Crystal record: MgAu2SiTe4 (I-42m)

MgAu2SiTe4 was built from MgCu2SiTe4 (I-42m; itself a constructed crystal) by replacing Cu by Au.

The geometry is from HSE06 (VASP, 520 eV cutoff) under symmetry constraints. Single-point runs followed with SCAN (GPAW). Values from r2SCAN (VASP) and the machine-learned potential PET-OMat-S+D3(BJ) follow a separate relaxation.

Computing times, on virtual CPUs of a shared Intel Xeon server
Method | k-points | One run
HSE06 (VASP) | 3×3×3 | not given
r2SCAN (VASP) | 6×6×6 | not given
SCAN (GPAW) | 6×6×6 | 9.3 min on 2 CPUs
TASK (GPAW) | 6×6×6 | 5.4 min on 2 CPUs
PBE0 (VASP) | 3×3×3 | not given
PET-OMat-S+D3(BJ) | n/a | under 1 s on 1 CPU
One run is the wall time to compute the 8-atom cell from scratch, at fixed geometry with those k-points, plus any analysis of its bands, orbitals and charges, which differs between methods. Semilocal runs correct the energies, forces and stresses of HSE06 (VASP) for a coarse k-mesh, and a single run's time leaves them out.

Spin-orbit coupling is left out of the properties listed below, though the crystal holds Te. The HSE06 k-mesh is coarse, which can put its gap about 0.05 eV off.

{"space_group": "I-42m (No. 121)", "abc_angstrom": [6.303, 6.303, 12.284], "angles": [90, 90, 90], "sites": [["Mg", "2a", 0, 0, 0], ["Si", "2b", 0, 0, 0.5], ["Au", "4d", 0, 0.5, 0.25], ["Te", "8i", 0.2702, 0.2702, 0.1224]]}

Mg has 4 Te at 2.84 Å; Si has 4 Te at 2.54 Å.

Band gap (eV): HSE06 gives 0.70, r2SCAN gives 0.25, SCAN gives 0.04
Formation energy (eV/atom): HSE06 gives −0.305, r2SCAN gives −0.263, PET-OMat-S+D3(BJ) gives −0.141
Volume per atom (Å³): HSE06 gives 30.50, r2SCAN gives 30.54, PET-OMat-S+D3(BJ) gives 30.02

In HSE06 the valence edge is mainly Te p and Au d. PBE0 typically makes a semiconductor's gap 0.5 eV too wide. The hybrid PBE0 in the program VASP disagrees on the band gap, giving 1.29 eV.

At 0 K, PET-OMat-S+D3(BJ) finds a vibration that is very soft or unstable.